Relaxed structures: Fm-3m Au(100) on Pnma SrZnO2(101)

10 cells of Au(100) on 2 of SrZnO2(101), with [01-3] along [010]; the film is strained by +2.5% and −2.2% in the plane and −0.3% along its normal. The learned potential PET-MAD placed the film on the substrate, for up to three pairs of terminations. DFT then relaxed up to 6 Å on each side of the interface, with the rest of the substrate held and the rest of the film rigid, and the same atoms of each slab alone.

The interface (Au60O64Sr32Zn32), relaxed in r2SCAN+rVV10:
188
Lattice="6.6658 0 0 0 12.7135 0 0 0 44.8" pbc="T T F"
Zn 2.499 7.335 6.54
Zn 5.832 7.335 6.54
O 0.833 8.261 6.923
O 4.165 8.261 6.923
Sr 2.501 0.733 7.077
Sr 5.834 0.733 7.077
O 2.498 5.578 7.102
O 5.83 5.578 7.102
O 0.834 2.609 7.419
O 4.167 2.609 7.419
O 0.833 11.755 7.442
O 4.166 11.755 7.442
Zn 2.501 3.741 7.513
Zn 5.833 3.741 7.513
Sr 2.499 9.907 8.071
Sr 5.832 9.907 8.071
Sr 0.833 6.048 8.887
Sr 4.165 6.048 8.887
Zn 0.834 12.215 9.401
Zn 4.167 12.215 9.401
O 2.5 0.562 9.597
O 5.833 0.562 9.597
O 2.498 4.25 9.573
O 5.83 4.25 9.573
O 2.5 7.744 9.924
O 5.833 7.744 9.924
O 0.832 10.414 10.06
O 4.165 10.414 10.06
Sr 0.833 2.432 10.16
Sr 4.165 2.432 10.16
Zn 0.834 8.497 10.647
Zn 4.167 8.497 10.647
Zn 2.5 4.743 11.445
Zn 5.833 4.743 11.445
Sr 2.5 10.814 11.971
Sr 5.833 10.814 11.971
O 2.5 2.812 12.053
O 5.833 2.812 12.053
O 0.833 5.503 12.193
O 4.166 5.503 12.193
O 0.833 8.905 12.569
O 4.166 8.905 12.569
O 0.833 12.672 12.609
O 4.166 12.672 12.609
Zn 2.5 1.01 12.787
Zn 5.833 1.01 12.787
Sr 2.5 7.107 13.327
Sr 5.833 7.107 13.327
Sr 0.833 3.444 13.951
Sr 4.166 3.444 13.951
Zn 0.833 9.541 14.491
Zn 4.166 9.541 14.491
O 2.5 1.647 14.709
O 5.833 1.647 14.709
O 2.5 10.593 14.669
O 5.833 10.593 14.669
O 2.5 5.049 15.085
O 5.833 5.049 15.085
O 0.833 7.739 15.225
O 4.166 7.739 15.225
Sr 0.833 12.451 15.307
Sr 4.166 12.451 15.307
Zn 0.833 5.808 15.834
Zn 4.166 5.808 15.834
Zn 2.5 2.105 16.6
Zn 5.833 2.105 16.6
Sr 2.5 8.176 17.127
Sr 5.833 8.176 17.127
O 2.5 0.174 17.209
O 5.833 0.174 17.209
O 0.833 2.865 17.349
O 4.166 2.865 17.349
O 0.833 6.267 17.724
O 4.166 6.267 17.724
O 0.833 10.034 17.764
O 4.166 10.034 17.764
Zn 2.5 11.086 17.943
Zn 5.833 11.086 17.943
Sr 2.5 4.469 18.482
Sr 5.833 4.469 18.482
Sr 0.833 0.806 19.107
Sr 4.166 0.806 19.107
Zn 0.833 6.903 19.646
Zn 4.166 6.903 19.646
O 2.5 7.955 19.825
O 5.833 7.955 19.825
O 2.5 11.722 19.865
O 5.833 11.722 19.865
O 2.5 2.411 20.241
O 5.833 2.411 20.241
O 0.833 5.101 20.381
O 4.166 5.101 20.381
Sr 0.833 9.813 20.462
Sr 4.166 9.813 20.462
Zn 0.833 3.163 21.006
Zn 4.166 3.165 20.997
Zn 2.5 12.187 21.761
Zn 5.831 12.185 21.758
Sr 2.498 5.501 22.261
Sr 5.838 5.503 22.261
O 2.502 10.262 22.339
O 5.834 10.261 22.347
O 0.83 0.24 22.483
O 4.166 0.239 22.492
O 0.842 7.384 22.766
O 4.177 7.378 22.774
O 0.83 3.611 22.917
O 4.167 3.616 22.902
Zn 2.513 8.441 22.979
Zn 5.843 8.44 22.985
Sr 2.487 1.841 23.623
Sr 5.829 1.837 23.612
Sr 0.843 10.774 24.278
Sr 4.173 10.788 24.289
Zn 0.832 4.23 24.935
Zn 4.173 4.282 24.861
O 2.491 5.343 24.907
O 5.842 5.359 24.922
O 2.518 8.963 24.9
O 5.857 8.961 24.917
Sr 0.863 7.256 25.341
Sr 4.19 7.296 25.348
O 2.521 12.517 25.256
O 5.84 12.507 25.318
O 0.745 2.377 25.535
O 4.138 2.477 25.57
Zn 4.176 0.609 26.036
Zn 0.884 0.49 26.12
Au 4.046 3.525 27.707
Au 0.125 2.465 27.77
Au 1.516 4.911 27.892
Au 5.543 6.031 28.015
Au 4.097 9.84 28.033
Au 1.482 11.087 28.001
Au 5.548 12.293 28.014
Au 2.699 0.925 28.123
Au 0.064 8.638 28.092
Au 2.756 7.386 28.162
Au 4.821 1.644 29.861
Au 3.553 5.293 29.914
Au 0.734 0.395 30.033
Au 2.118 2.904 29.97
Au 6.169 4.074 29.958
Au 3.513 11.788 30.049
Au 0.801 6.649 30.078
Au 4.802 7.925 30.076
Au 2.115 9.276 30.107
Au 6.138 10.513 30.109
Au 2.81 0.99 32.032
Au 4.146 3.478 32.04
Au 2.831 7.271 32.044
Au 0.135 2.253 32.075
Au 1.503 4.763 32.062
Au 5.478 5.995 32.059
Au 0.145 8.576 32.1
Au 4.136 9.857 32.092
Au 1.481 11.178 32.086
Au 5.458 12.446 32.081
Au 0.812 0.325 34.107
Au 4.811 1.596 34.107
Au 2.145 2.867 34.107
Au 6.144 4.139 34.107
Au 3.478 5.41 34.107
Au 0.812 6.681 34.107
Au 4.811 7.953 34.107
Au 2.145 9.224 34.107
Au 6.144 10.495 34.107
Au 3.478 11.767 34.107
Au 2.805 0.954 36.169
Au 0.139 2.225 36.169
Au 4.138 3.496 36.169
Au 1.472 4.768 36.169
Au 5.471 6.039 36.169
Au 2.805 7.31 36.169
Au 0.139 8.582 36.169
Au 4.138 9.853 36.169
Au 1.472 11.124 36.169
Au 5.471 12.396 36.169
Au 0.807 0.318 38.203
Au 4.806 1.589 38.203
Au 2.14 2.861 38.203
Au 6.14 4.132 38.203
Au 3.473 5.404 38.203
Au 0.807 6.675 38.203
Au 4.806 7.946 38.203
Au 2.14 9.218 38.203
Au 6.14 10.489 38.203
Au 3.473 11.76 38.203

The strained slab of Fm-3m Au(100) alone (Au60), relaxed in r2SCAN+rVV10:
60
Lattice="6.6658 0 0 0 12.7135 0 0 0 24" pbc="T T F"
Au 2.822 0.967 6.941
Au 0.157 2.237 6.941
Au 4.154 3.51 6.941
Au 1.49 4.779 6.942
Au 5.488 6.052 6.941
Au 2.822 7.323 6.941
Au 0.156 8.595 6.941
Au 4.157 9.865 6.941
Au 1.494 11.134 6.941
Au 5.489 12.408 6.942
Au 0.822 0.329 8.949
Au 4.821 1.602 8.949
Au 6.153 4.145 8.949
Au 0.821 6.687 8.949
Au 6.155 10.501 8.949
Au 2.154 2.873 8.951
Au 3.487 5.417 8.951
Au 4.821 7.958 8.951
Au 2.155 9.229 8.951
Au 3.489 11.772 8.95
Au 2.821 0.966 10.99
Au 0.154 2.238 10.99
Au 4.154 3.509 10.99
Au 1.486 4.781 10.99
Au 5.487 6.052 10.99
Au 2.821 7.323 10.991
Au 0.154 8.595 10.99
Au 4.154 9.867 10.99
Au 1.487 11.138 10.99
Au 5.487 12.409 10.989
Au 0.82 0.331 13.027
Au 4.819 1.602 13.027
Au 2.153 2.874 13.027
Au 6.152 4.145 13.027
Au 3.486 5.416 13.027
Au 0.82 6.688 13.027
Au 4.819 7.959 13.027
Au 2.153 9.23 13.027
Au 6.152 10.502 13.027
Au 3.486 11.773 13.027
Au 2.813 0.96 15.09
Au 0.147 2.231 15.09
Au 4.146 3.503 15.09
Au 1.48 4.774 15.09
Au 5.479 6.045 15.09
Au 2.813 7.317 15.09
Au 0.147 8.588 15.09
Au 4.146 9.859 15.09
Au 1.48 11.131 15.09
Au 5.479 12.402 15.09
Au 0.815 0.325 17.124
Au 4.814 1.596 17.124
Au 2.148 2.867 17.124
Au 6.147 4.138 17.124
Au 3.481 5.41 17.124
Au 0.815 6.681 17.124
Au 4.814 7.953 17.124
Au 2.148 9.224 17.124
Au 6.147 10.495 17.124
Au 3.481 11.767 17.124

The interface (Au60O64Sr32Zn32), relaxed in r2SCAN+rVV10:
188
Lattice="6.6658 0 0 0 12.7135 0 0 0 44.8" pbc="T T F"
Sr 0.834 8.679 6.597
Sr 4.166 8.679 6.597
Zn 0.835 2.182 6.746
Zn 4.168 2.182 6.746
O 2.501 3.225 6.77
O 5.834 3.225 6.77
O 2.498 6.949 6.805
O 5.832 6.949 6.805
Sr 0.833 5.063 7.346
Sr 4.166 5.063 7.346
O 2.498 10.3 7.33
O 5.831 10.3 7.33
O 0.831 0.495 7.452
O 4.163 0.495 7.452
Zn 0.832 11.342 7.746
Zn 4.165 11.342 7.746
Zn 2.499 7.295 8.748
Zn 5.832 7.295 8.748
Sr 2.498 0.746 9.239
Sr 5.831 0.746 9.239
O 2.497 5.438 9.293
O 5.83 5.438 9.293
O 0.833 8.13 9.331
O 4.166 8.13 9.331
O 0.832 11.559 9.783
O 4.165 11.559 9.783
O 0.834 2.646 9.868
O 4.167 2.646 9.868
Zn 2.501 3.643 10.004
Zn 5.834 3.643 10.004
Sr 2.499 9.82 10.455
Sr 5.832 9.82 10.455
Sr 0.833 6.057 11.209
Sr 4.166 6.057 11.209
Zn 0.833 12.179 11.707
Zn 4.166 12.179 11.707
O 2.5 0.517 11.885
O 5.833 0.517 11.885
O 2.5 4.284 11.925
O 5.833 4.284 11.925
O 2.5 7.686 12.301
O 5.833 7.686 12.301
O 0.833 10.377 12.441
O 4.166 10.377 12.441
Sr 0.833 2.375 12.523
Sr 4.166 2.375 12.523
Zn 0.833 8.446 13.049
Zn 4.166 8.446 13.049
Zn 2.5 4.743 13.816
Zn 5.833 4.743 13.816
Sr 2.5 10.814 14.342
Sr 5.833 10.814 14.342
O 2.5 2.812 14.424
O 5.833 2.812 14.424
O 0.833 5.503 14.564
O 4.166 5.503 14.564
O 0.833 8.905 14.94
O 4.166 8.905 14.94
O 0.833 12.672 14.98
O 4.166 12.672 14.98
Zn 2.5 1.01 15.159
Zn 5.833 1.01 15.159
Sr 2.5 7.107 15.698
Sr 5.833 7.107 15.698
Sr 0.833 3.444 16.323
Sr 4.166 3.444 16.323
Zn 0.833 9.541 16.862
Zn 4.166 9.541 16.862
O 2.5 10.593 17.04
O 5.833 10.593 17.04
O 2.5 1.647 17.081
O 5.833 1.647 17.081
O 2.5 5.049 17.456
O 5.833 5.049 17.456
O 0.833 7.739 17.596
O 4.166 7.739 17.596
Sr 0.833 12.451 17.678
Sr 4.166 12.451 17.678
Zn 0.833 5.808 18.205
Zn 4.166 5.808 18.205
Zn 2.5 2.105 18.971
Zn 5.833 2.105 18.971
Sr 2.5 8.176 19.498
Sr 5.833 8.176 19.498
O 2.5 0.174 19.58
O 5.833 0.174 19.58
O 0.833 2.865 19.72
O 4.166 2.865 19.72
O 0.833 6.267 20.096
O 4.166 6.267 20.096
O 0.833 10.034 20.136
O 4.166 10.034 20.136
Zn 2.5 11.086 20.314
Zn 5.833 11.086 20.314
Sr 2.501 4.487 20.797
Sr 5.834 4.487 20.798
Sr 0.835 0.73 21.585
Sr 4.169 0.736 21.576
Zn 0.83 6.936 21.98
Zn 4.167 6.933 21.979
O 2.499 7.932 22.165
O 5.829 7.936 22.16
O 5.832 11.674 22.25
O 2.503 11.674 22.251
O 2.51 2.464 22.622
O 5.84 2.464 22.627
O 0.827 5.18 22.747
O 4.164 5.18 22.759
Sr 0.833 9.794 22.816
Sr 4.157 9.804 22.788
Zn 0.845 3.301 23.229
Zn 4.173 3.299 23.236
Zn 5.833 11.93 24.286
Zn 2.508 11.956 24.279
O 0.838 0.266 24.58
O 4.174 0.272 24.61
O 5.806 10.048 24.599
O 2.501 10.079 24.645
Sr 5.832 5.527 24.687
Sr 2.489 5.559 24.672
O 0.852 3.685 25.144
O 4.186 3.674 25.16
Sr 2.517 1.929 25.389
Sr 5.86 1.891 25.369
O 0.834 7.416 25.434
O 4.144 7.357 25.529
Zn 5.826 8.503 25.587
Zn 2.529 8.551 25.662
Au 2.272 10.632 27.717
Au 3.683 6.722 27.783
Au 0.865 8.056 27.794
Au 4.901 9.503 27.851
Au 6.325 11.937 27.853
Au 3.665 0.395 27.991
Au 2.189 4.237 27.989
Au 6.274 5.455 28.014
Au 0.919 1.706 28.142
Au 4.822 3.027 28.083
Au 2.93 8.716 29.803
Au 0.312 9.941 29.834
Au 1.61 6.25 29.903
Au 5.575 7.501 29.891
Au 5.584 1.05 30.022
Au 4.199 5.002 29.981
Au 4.293 11.21 29.979
Au 1.649 12.421 29.951
Au 2.916 2.34 30.052
Au 0.232 3.651 30.065
Au 3.607 0.421 32.028
Au 0.927 1.695 32.018
Au 4.908 3.024 32.017
Au 2.243 4.302 32.016
Au 6.248 5.589 31.997
Au 3.576 6.863 31.998
Au 0.922 8.095 31.973
Au 4.94 9.342 31.989
Au 2.279 10.575 31.99
Au 6.305 11.845 31.979
Au 5.594 1.089 34.04
Au 2.928 2.361 34.04
Au 0.261 3.632 34.04
Au 4.261 4.904 34.04
Au 1.594 6.175 34.04
Au 5.594 7.446 34.04
Au 2.928 8.718 34.04
Au 0.261 9.989 34.04
Au 4.261 11.26 34.04
Au 1.594 12.532 34.04
Au 3.588 0.447 36.102
Au 0.922 1.719 36.102
Au 4.921 2.99 36.102
Au 2.255 4.261 36.102
Au 6.254 5.533 36.102
Au 3.588 6.804 36.102
Au 0.922 8.075 36.102
Au 4.921 9.347 36.102
Au 2.255 10.618 36.102
Au 6.254 11.889 36.102
Au 5.589 1.083 38.136
Au 2.923 2.354 38.136
Au 0.257 3.626 38.136
Au 4.256 4.897 38.136
Au 1.59 6.169 38.136
Au 5.589 7.44 38.136
Au 2.923 8.711 38.136
Au 0.257 9.983 38.136
Au 4.256 11.254 38.136
Au 1.59 12.525 38.136
